Relaxed structures: I4/mmm MoSi2(110) on R-3m RbHoS2(0001)

3 cells of MoSi2(110) on 4 of RbHoS2(0001), with [3-31] along [1-210]; the film is strained by +2.9% and +2.7% in the plane and −0.8% along its normal. The learned potential PET-MAD placed the film on the substrate, for up to three pairs of terminations. DFT then relaxed up to 6 Å on each side of the interface, with the rest of the substrate held and the rest of the film rigid, and the same atoms of each slab alone.

The interface (12 Ho, 18 Mo, 12 Rb, 24 S and 36 Si atoms), relaxed in r2SCAN+rVV10:
102
Lattice="-8.0449 0 0 4.0225 -6.9671 0 0 0 50.4" pbc="T T F"
Rb -2.035 -3.498 6.8
Rb -4.047 -0.014 6.8
S -4.022 -4.642 8.879
S -0.009 -4.648 8.855
S -6.033 -1.158 8.879
S -2.02 -1.164 8.855
Ho 2.021 -5.801 10.325
Ho 0.01 -2.317 10.325
Ho -2.034 -5.817 10.363
Ho -4.045 -2.333 10.363
S 0.01 -6.958 11.838
S -2.001 -3.474 11.838
S 1.995 -3.49 11.837
S -0.016 -0.006 11.837
Rb -4.022 -4.645 14.151
Rb 0 -4.645 14.151
Rb -6.034 -1.161 14.151
Rb -2.011 -1.161 14.151
S -2.011 -5.806 16.489
S 2.011 -5.806 16.489
S -4.022 -2.322 16.489
S 0 -2.322 16.489
Ho -2.011 -3.484 17.954
Ho 2.011 -3.484 17.954
Ho -4.022 0 17.954
Ho 0 0 17.954
S -4.022 -4.645 19.418
S 0 -4.645 19.418
S -6.034 -1.161 19.418
S -2.011 -1.161 19.418
Rb -2.011 -5.806 21.756
Rb 2.011 -5.806 21.756
Rb -4.022 -2.322 21.756
Rb 0 -2.322 21.756
S -4.011 -6.962 24.074
S -6.022 -3.479 24.073
S -2.021 -3.493 24.072
S -4.032 -0.008 24.073
Ho 0.013 -4.638 25.539
Ho -1.998 -1.154 25.538
Ho -4.042 -4.655 25.575
Ho -6.053 -1.172 25.574
S -2.009 -5.804 26.996
S 2.001 -5.812 26.981
S -4.019 -2.319 26.992
S -0.01 -2.328 26.98
Rb -2.006 -3.474 29.114
Rb -4.014 -0.002 29.116
Si -0.827 -6.715 32.535
Si 1.967 -6.724 32.5
Si -4.857 -4.389 32.492
Si -2.06 -4.407 32.529
Si -6.068 -2.077 32.491
Si -0.838 -2.075 32.501
Mo -3.449 -6.718 32.589
Mo 0.56 -4.401 32.591
Mo -3.452 -2.073 32.6
Si -4.109 -5.58 34.706
Si 1.221 -5.535 34.708
Si -0.082 -3.258 34.709
Si -2.805 -3.212 34.715
Si -6.826 -0.894 34.706
Si -4.105 -0.939 34.717
Mo -1.445 -5.559 34.759
Mo -5.468 -3.237 34.754
Mo -1.441 -0.913 34.751
Mo -3.455 -6.72 36.974
Si -0.779 -6.708 36.974
Si 1.916 -6.733 36.971
Si -4.803 -4.385 36.969
Si -2.108 -4.41 36.974
Mo 0.567 -4.398 36.975
Si -6.13 -2.089 36.969
Mo -3.454 -2.075 36.976
Si -0.779 -2.062 36.969
Si -4.118 -5.584 39.21
Mo -1.443 -5.56 39.209
Si 1.227 -5.532 39.209
Si -0.096 -3.262 39.21
Mo -5.465 -3.238 39.209
Si -2.795 -3.209 39.209
Si -6.818 -0.887 39.209
Si -4.118 -0.94 39.21
Mo -1.442 -0.916 39.209
Mo -3.453 -6.72 41.41
Mo 0.569 -4.397 41.41
Mo -3.453 -2.075 41.41
Si -0.784 -6.698 41.454
Si 1.919 -6.738 41.452
Si -4.807 -4.375 41.454
Si -2.103 -4.416 41.452
Si -6.126 -2.093 41.452
Si -0.784 -2.053 41.454
Si -4.111 -5.575 43.65
Mo -1.44 -5.553 43.567
Si -0.088 -3.253 43.65
Mo -5.463 -3.23 43.567
Si -4.111 -0.93 43.65
Mo -1.44 -0.908 43.567
Si 1.231 -5.534 43.651
Si -2.792 -3.211 43.651
Si -6.814 -0.889 43.651

The strained slab of I4/mmm MoSi2(110) alone (18 Mo and 36 Si atoms), relaxed in r2SCAN+rVV10:
54
Lattice="-8.0449 0 0 4.0225 -6.9671 0 0 0 25.6" pbc="T T F"
Si -0.83 -6.723 7.209
Si 1.968 -6.723 7.209
Si -4.852 -4.401 7.209
Si -2.055 -4.4 7.209
Si -6.077 -2.078 7.209
Si -0.83 -2.078 7.209
Mo -3.454 -6.723 7.295
Mo 0.569 -4.401 7.295
Mo -3.454 -2.078 7.295
Si -4.106 -5.585 9.413
Si 1.22 -5.539 9.413
Si -0.083 -3.262 9.413
Si -2.802 -3.217 9.413
Si -6.825 -0.894 9.413
Si -4.106 -0.94 9.413
Mo -1.443 -5.562 9.454
Mo -5.465 -3.24 9.454
Mo -1.443 -0.917 9.454
Mo -3.454 -6.723 11.675
Si -0.779 -6.71 11.673
Si 1.916 -6.737 11.673
Si -4.801 -4.387 11.673
Si -2.107 -4.414 11.673
Mo 0.568 -4.401 11.675
Si -6.129 -2.092 11.673
Mo -3.454 -2.078 11.675
Si -0.779 -2.065 11.673
Si -4.118 -5.588 13.911
Mo -1.442 -5.564 13.91
Si 1.228 -5.535 13.911
Si -0.095 -3.265 13.911
Mo -5.464 -3.241 13.91
Si -2.795 -3.212 13.911
Si -6.817 -0.89 13.911
Si -4.118 -0.943 13.911
Mo -1.442 -0.919 13.91
Mo -3.453 -6.723 16.112
Mo 0.57 -4.401 16.112
Mo -3.453 -2.078 16.112
Si -0.784 -6.701 16.155
Si 1.92 -6.741 16.154
Si -4.806 -4.378 16.155
Si -2.103 -4.419 16.154
Si -6.125 -2.097 16.154
Si -0.784 -2.056 16.155
Mo -1.44 -5.556 18.268
Mo -5.462 -3.234 18.268
Mo -1.44 -0.911 18.268
Si -4.11 -5.579 18.351
Si 1.232 -5.537 18.353
Si -0.088 -3.256 18.351
Si -2.791 -3.215 18.353
Si -6.813 -0.892 18.353
Si -4.11 -0.934 18.351
